Relaxed structures: Pnma SrHfO3(001) on P-4m2 AlGaAs2(100) [zincblende (110)]

1 cell of SrHfO3(001) on 2 of AlGaAs2(100), with [100] along [001]; the film is strained by −1.8% and −1.9% in the plane and +1.4% along its normal. The learned potential PET-MAD placed the film on the substrate, for up to three pairs of terminations. DFT then relaxed up to 6 Å on each side of the interface, with the rest of the substrate held and the rest of the film rigid, and the same atoms of each slab alone.

The interface (12 Al, 24 As, 12 Ga, 14 Hf, 42 O and 14 Sr atoms), relaxed in r2SCAN+rVV10:
118
Lattice="0 5.6719 0 -7.9918 0 0 0 0 57.6" pbc="T T F"
As -5.997 4.082 7.166
As -2.001 4.082 7.166
Ga -3.999 5.254 7.858
Ga -0.003 5.254 7.858
Al -5.994 2.846 9.298
Al -1.998 2.846 9.298
As -3.998 1.431 9.416
As -0.002 1.431 9.416
As -5.991 4.216 11.37
As -1.995 4.216 11.37
Ga -7.988 5.653 11.414
Ga -3.992 5.653 11.414
As -3.996 1.421 13.392
As 0 1.421 13.392
Al -5.994 2.836 13.392
Al -1.998 2.836 13.392
Ga -3.996 0 15.39
Ga 0 0 15.39
As -5.994 4.251 15.39
As -1.998 4.251 15.39
As -3.996 1.421 17.388
As 0 1.421 17.388
Al -5.994 2.836 17.388
Al -1.998 2.836 17.388
Ga -3.996 0 19.386
Ga 0 0 19.386
As -5.994 4.251 19.386
As -1.998 4.251 19.386
As -3.996 1.421 21.384
As 0 1.421 21.384
Al -5.994 2.836 21.384
Al -1.998 2.836 21.384
Ga -3.996 0 23.382
Ga 0 0 23.382
As -5.994 4.251 23.382
As -1.998 4.251 23.382
As -7.989 1.408 25.39
As -3.993 1.414 25.39
Al -5.993 2.828 25.374
Al -1.993 2.828 25.374
As -5.989 4.242 27.368
As -1.996 4.243 27.366
Ga -7.988 5.663 27.402
Ga -3.992 5.655 27.389
Al -5.965 2.79 29.326
Al -2 2.791 29.324
As -7.986 1.308 29.467
As -3.988 1.254 29.485
O -5.923 3.746 30.819
O -2.016 3.747 30.817
Hf -1.958 5.436 31.948
Hf -5.957 5.435 31.952
Sr -3.963 2.741 32.142
Sr -7.959 2.803 32.128
O -7.954 5.3 32.216
O -3.958 5.365 32.393
O -6.088 1.468 33.124
O -1.835 1.466 33.126
O -6.04 4.269 33.655
O -1.874 4.267 33.65
O -3.96 2.558 34.59
Sr -7.954 5.522 34.806
Hf -5.936 2.601 34.888
Hf -1.982 2.603 34.886
Sr -3.956 5.352 34.88
O -7.955 2.557 35.169
O -5.721 1 36.17
O -2.198 1.011 36.179
O -5.646 3.83 36.506
O -2.275 3.844 36.494
O -7.954 5.329 37.359
Sr -3.96 2.466 37.781
Sr -7.956 2.7 37.819
Hf -5.957 5.419 37.8
Hf -1.961 5.418 37.8
O -3.962 5.496 38.238
O -6.27 1.334 39.093
O -1.648 1.32 39.106
O -6.266 4.17 39.426
O -1.655 4.157 39.414
O -3.962 2.652 40.281
Hf -5.958 2.583 40.72
Hf -1.962 2.582 40.721
Sr -3.959 5.303 40.739
Sr -7.956 5.535 40.702
O -7.955 2.502 41.16
O -5.651 0.993 42.013
O -2.271 1.008 42.025
O -5.646 3.83 42.347
O -2.275 3.844 42.335
O -7.954 5.329 43.2
Sr -3.96 2.466 43.622
Hf -5.957 5.419 43.642
Hf -1.961 5.418 43.641
Sr -7.956 2.7 43.66
O -3.962 5.496 44.08
O -6.27 1.334 44.934
O -1.648 1.32 44.947
O -6.266 4.17 45.267
O -1.655 4.157 45.256
O -3.96 2.658 46.156
Sr -3.96 5.278 46.533
Hf -5.967 2.613 46.586
Hf -1.955 2.611 46.588
Sr -7.96 5.53 46.566
O -7.956 2.416 47.018
O -5.688 0.887 47.737
O -2.239 0.89 47.743
O -5.762 3.836 48.208
O -2.151 3.84 48.206
Sr -7.953 2.727 49.522
O -7.954 5.236 49.498
Hf -5.903 5.649 49.459
Hf -2.016 5.65 49.462
Sr -3.958 2.706 49.649
O -3.958 5.179 49.967
O -5.999 1.648 50.415
O -1.912 1.648 50.418

The strained slab of Pnma SrHfO3(001) alone (14 Hf, 42 O and 14 Sr atoms), relaxed in r2SCAN+rVV10:
70
Lattice="0 5.6719 0 -7.9918 0 0 0 0 33.6" pbc="T T F"
O -5.907 3.479 7.106
O -2.002 3.478 7.103
O -7.949 5.615 7.55
Sr -7.95 2.408 7.865
Sr -3.954 2.387 7.997
O -3.954 5.533 8.04
Hf -6.009 5.143 8.066
Hf -1.897 5.142 8.063
O -6.142 1.271 9.321
O -1.766 1.267 9.323
O -6.243 4.222 9.777
O -1.659 4.218 9.771
O -3.953 2.714 10.492
Hf -5.942 2.511 10.942
Hf -1.964 2.512 10.94
Sr -3.951 5.265 10.955
Sr -7.949 5.522 10.988
O -7.949 2.447 11.37
O -5.623 0.96 12.257
O -2.283 0.97 12.265
O -5.64 3.781 12.586
O -2.268 3.795 12.575
O -7.948 5.281 13.44
Sr -3.954 2.418 13.862
Sr -7.949 2.652 13.899
Hf -5.951 5.37 13.881
Hf -1.955 5.369 13.88
O -3.955 5.448 14.319
O -6.264 1.286 15.174
O -1.642 1.271 15.186
O -6.259 4.122 15.506
O -1.648 4.109 15.495
O -3.956 2.603 16.361
Hf -5.952 2.534 16.801
Hf -1.956 2.533 16.802
Sr -3.952 5.255 16.82
Sr -7.95 5.486 16.782
O -7.948 2.453 17.241
O -5.645 0.945 18.094
O -2.264 0.959 18.105
O -5.64 3.781 18.427
O -2.268 3.795 18.416
O -7.948 5.281 19.281
Sr -3.954 2.418 19.703
Sr -7.949 2.652 19.741
Hf -5.951 5.37 19.722
Hf -1.955 5.369 19.721
O -3.955 5.448 20.16
O -6.264 1.286 21.015
O -1.642 1.271 21.027
O -6.259 4.122 21.348
O -1.648 4.109 21.336
O -3.954 2.609 22.236
Sr -3.954 5.23 22.614
Sr -7.953 5.482 22.647
Hf -5.96 2.564 22.667
Hf -1.948 2.563 22.668
O -7.95 2.368 23.098
O -5.682 0.838 23.817
O -2.232 0.842 23.824
O -5.756 3.787 24.289
O -2.145 3.791 24.286
Hf -5.896 5.6 25.539
Hf -2.009 5.601 25.543
Sr -7.947 2.678 25.602
O -7.947 5.188 25.578
Sr -3.951 2.657 25.73
O -3.952 5.131 26.048
O -5.993 1.599 26.496
O -1.905 1.6 26.499

The interface (12 Al, 24 As, 12 Ga, 14 Hf, 42 O and 14 Sr atoms), relaxed in r2SCAN+rVV10:
118
Lattice="0 5.6719 0 -7.9918 0 0 0 0 57.6" pbc="T T F"
As -4.005 1.241 7.102
As -0.009 1.241 7.102
Al -6.002 2.427 7.759
Al -2.006 2.427 7.759
Ga -3.996 0.022 9.249
Ga 0 0.022 9.249
As -5.995 4.26 9.341
As -1.999 4.26 9.341
As -3.999 1.405 11.316
As -0.003 1.405 11.316
Al -5.996 2.828 11.341
Al -2 2.828 11.341
Ga -3.996 0 13.327
Ga 0 0 13.327
As -5.994 4.251 13.327
As -1.998 4.251 13.327
As -3.996 1.421 15.325
As 0 1.421 15.325
Al -5.994 2.836 15.325
Al -1.998 2.836 15.325
Ga -3.996 0 17.323
Ga 0 0 17.323
As -5.994 4.251 17.323
As -1.998 4.251 17.323
As -3.996 1.421 19.321
As 0 1.421 19.321
Al -5.994 2.836 19.321
Al -1.998 2.836 19.321
Ga -3.996 0 21.319
Ga 0 0 21.319
As -5.994 4.251 21.319
As -1.998 4.251 21.319
As -3.996 1.421 23.317
As 0 1.421 23.317
Al -5.994 2.836 23.317
Al -1.998 2.836 23.317
As -1.998 4.237 25.323
As -5.995 4.251 25.317
Ga -3.99 5.663 25.305
Ga -0.007 5.663 25.306
As -3.994 1.432 27.292
As -0.003 1.431 27.294
Al -5.995 2.838 27.322
Al -1.999 2.865 27.363
Ga -7.921 5.577 29.176
Ga -4.072 5.577 29.174
As -5.995 4.062 29.412
As -2 4.205 29.401
O -7.862 0.801 30.886
O -4.139 0.802 30.883
Sr -2.005 1.962 31.574
Sr -6.001 2.11 31.978
Hf -3.996 4.967 32.246
Hf -0.017 4.968 32.251
O -2.006 5.251 32.401
O -6.002 4.752 32.563
O -3.73 3.091 33.057
O -0.282 3.091 33.057
O -7.989 0.341 33.921
O -4.016 0.342 33.915
O -6.002 2.3 34.573
Hf -4.012 2.154 34.911
Hf -0.001 2.156 34.914
Sr -2.008 4.939 34.998
Sr -6.001 5.084 35.094
O -2.007 2.141 35.304
O -7.801 3.739 36.251
O -4.205 3.729 36.259
O -7.689 0.939 36.589
O -4.317 0.925 36.577
O -2.005 5.112 37.442
Sr -2.006 2.069 37.902
Sr -6.003 2.303 37.864
Hf -4.004 5.023 37.883
Hf -0.008 5.022 37.883
O -6.004 4.945 38.321
O -3.691 3.449 39.189
O -0.321 3.435 39.176
O -3.697 0.612 39.497
O -0.317 0.599 39.509
O -6.005 2.117 40.363
Hf -4.005 2.187 40.804
Hf -0.009 2.186 40.803
Sr -2.007 4.906 40.785
Sr -6.001 5.138 40.822
O -2.005 2.267 41.243
O -7.694 3.776 42.096
O -4.313 3.761 42.108
O -7.689 0.939 42.43
O -4.317 0.925 42.418
O -2.005 5.112 43.283
Sr -2.006 2.069 43.743
Sr -6.003 2.303 43.705
Hf -4.004 5.023 43.724
Hf -0.008 5.022 43.724
O -6.004 4.945 44.162
O -3.691 3.449 45.03
O -0.321 3.435 45.017
O -3.697 0.612 45.339
O -0.317 0.599 45.35
O -6.003 2.111 46.238
Sr -2.011 4.911 46.649
Sr -6.003 5.163 46.616
Hf -3.998 2.158 46.671
Hf -0.017 2.156 46.669
O -2.007 2.353 47.1
O -7.731 3.882 47.82
O -4.281 3.879 47.826
O -7.805 0.933 48.291
O -4.194 0.929 48.289
Hf -7.946 4.792 49.542
Hf -4.059 4.791 49.545
Sr -2.004 2.042 49.605
O -2.005 5.204 49.58
Sr -6 2.063 49.732
O -6.001 5.262 50.05
O -3.955 3.121 50.501
O -0.05 3.121 50.498

The interface (12 Al, 24 As, 12 Ga, 14 Hf, 42 O and 14 Sr atoms), relaxed in r2SCAN+rVV10:
118
Lattice="0 5.6719 0 -7.9918 0 0 0 0 57.6" pbc="T T F"
As -5.997 4.082 7.098
As -2.001 4.082 7.098
Ga -3.999 5.254 7.79
Ga -0.003 5.254 7.79
Al -5.994 2.846 9.23
Al -1.998 2.846 9.23
As -3.998 1.431 9.347
As -0.002 1.431 9.347
As -5.991 4.216 11.302
As -1.995 4.216 11.302
Ga -7.988 5.653 11.345
Ga -3.992 5.653 11.345
As -3.996 1.421 13.324
As 0 1.421 13.324
Al -5.994 2.836 13.324
Al -1.998 2.836 13.324
Ga -3.996 0 15.322
Ga 0 0 15.322
As -5.994 4.251 15.322
As -1.998 4.251 15.322
As -3.996 1.421 17.32
As 0 1.421 17.32
Al -5.994 2.836 17.32
Al -1.998 2.836 17.32
Ga -3.996 0 19.318
Ga 0 0 19.318
As -5.994 4.251 19.318
As -1.998 4.251 19.318
As -3.996 1.421 21.316
As 0 1.421 21.316
Al -5.994 2.836 21.316
Al -1.998 2.836 21.316
Ga -3.996 0 23.314
Ga 0 0 23.314
As -5.994 4.251 23.314
As -1.998 4.251 23.314
As -7.943 1.415 25.308
As -4.042 1.431 25.294
Al -1.991 2.763 25.258
Al -5.998 2.906 25.389
As -2.005 4.277 27.14
Ga -3.967 5.665 27.261
Ga -0.031 5.659 27.294
As -5.989 4.214 27.544
Al -1.996 3.057 29.182
As -3.743 1.282 29.313
As -0.249 1.363 29.305
Al -5.966 2.333 29.329
O -1.965 4.068 30.67
O -5.918 2.392 31.126
Hf -1.882 0.195 31.691
O -7.851 0.018 32.021
Hf -5.905 0.492 32.041
Sr -7.956 3.216 32.095
Sr -3.847 3.24 32.082
O -3.9 0.23 32.262
O -1.707 1.756 33.189
O -5.926 4.4 33.25
O -1.836 4.609 33.394
O -6.133 1.473 33.689
O -3.895 2.924 34.495
Sr -0.011 0.232 34.734
Sr -3.874 0.354 34.794
Hf -1.932 3.138 34.829
Hf -5.866 3.163 34.888
O -7.901 3.171 35.145
O -5.552 4.689 36.173
O -2.201 4.661 36.183
O -5.566 1.872 36.467
O -2.194 1.858 36.455
O -7.874 0.372 37.32
Sr -3.88 3.235 37.742
Hf -5.877 0.283 37.761
Hf -1.881 0.284 37.761
Sr -7.875 3.002 37.78
O -3.881 0.206 38.2
O -6.19 4.368 39.054
O -1.568 4.382 39.067
O -6.185 1.531 39.387
O -1.574 1.545 39.376
O -3.882 3.05 40.242
Sr -7.876 0.167 40.663
Sr -3.878 0.399 40.701
Hf -5.878 3.119 40.681
Hf -1.882 3.12 40.682
O -7.874 3.2 41.121
O -5.571 4.709 41.974
O -2.19 4.694 41.986
O -5.566 1.872 42.308
O -2.194 1.858 42.296
O -7.874 0.372 43.161
Hf -5.877 0.283 43.602
Hf -1.881 0.284 43.602
Sr -7.875 3.002 43.621
Sr -3.88 3.235 43.583
O -3.881 0.206 44.041
O -6.19 4.368 44.895
O -1.568 4.382 44.908
O -6.185 1.531 45.228
O -1.574 1.545 45.217
O -3.884 3.139 46.088
Sr -3.847 0.326 46.505
Hf -5.877 3.075 46.542
Hf -1.883 3.144 46.532
Sr -7.886 0.2 46.556
O -7.877 3.157 46.951
O -5.668 4.82 47.679
O -2.241 1.622 47.867
O -2.096 4.527 48.056
O -5.612 1.906 48.227
O -7.873 0.346 49.328
Hf -5.827 0.067 49.404
Hf -1.934 0.578 49.472
Sr -7.86 3.117 49.451
Sr -3.85 3.182 49.588
O -3.868 0.229 49.913
O -5.954 4.088 50.412
O -1.813 2.218 50.504

The strained slab of Pnma SrHfO3(001) alone (14 Hf, 42 O and 14 Sr atoms), relaxed in r2SCAN+rVV10:
70
Lattice="0 5.6719 0 -7.9918 0 0 0 0 33.6" pbc="T T F"
O -5.789 2.107 7.048
O -1.945 4.01 6.999
O -7.882 0.308 7.568
Sr -7.892 3.029 7.88
Sr -3.889 3.087 8.033
Hf -1.824 5.649 8.017
Hf -5.919 0.466 8.059
O -3.873 0.211 8.159
O -6.135 4.305 9.239
O -1.657 1.717 9.396
O -1.548 4.632 9.647
O -6.088 1.4 9.771
O -3.874 3.051 10.524
Sr -3.855 0.334 10.921
Hf -5.871 3.128 10.931
Hf -1.875 3.075 10.948
Sr -7.875 0.217 10.971
O -7.867 3.072 11.372
O -5.589 4.693 12.213
O -2.211 4.623 12.314
O -5.559 1.84 12.57
O -2.188 1.826 12.559
O -7.867 0.341 13.424
Sr -3.873 3.204 13.846
Hf -5.87 0.252 13.865
Hf -1.874 0.253 13.864
Sr -7.869 2.97 13.884
O -3.875 0.174 14.303
O -6.183 4.336 15.158
O -1.561 4.35 15.17
O -6.179 1.5 15.491
O -1.567 1.513 15.479
O -3.875 3.018 16.345
Sr -7.869 0.135 16.767
Sr -3.872 0.367 16.804
Hf -5.871 3.087 16.785
Hf -1.875 3.088 16.786
O -7.868 3.168 17.225
O -5.564 4.677 18.078
O -2.183 4.663 18.09
O -5.559 1.84 18.412
O -2.188 1.826 18.4
O -7.867 0.341 19.265
Hf -5.87 0.252 19.706
Hf -1.874 0.253 19.706
Sr -7.869 2.97 19.725
Sr -3.873 3.204 19.687
O -3.875 0.174 20.144
O -6.183 4.336 20.999
O -1.561 4.35 21.012
O -6.179 1.5 21.332
O -1.567 1.513 21.32
O -3.878 3.107 22.192
Sr -3.84 0.294 22.608
Hf -5.87 3.043 22.645
Hf -1.877 3.112 22.636
Sr -7.879 0.168 22.66
O -7.87 3.125 23.054
O -5.661 4.789 23.783
O -2.234 1.591 23.971
O -2.089 4.495 24.16
O -5.605 1.874 24.331
O -7.867 0.314 25.432
Hf -5.821 0.036 25.507
Hf -1.927 0.547 25.576
Sr -7.854 3.085 25.555
Sr -3.844 3.15 25.692
O -3.861 0.197 26.017
O -5.948 4.056 26.515
O -1.806 2.187 26.608
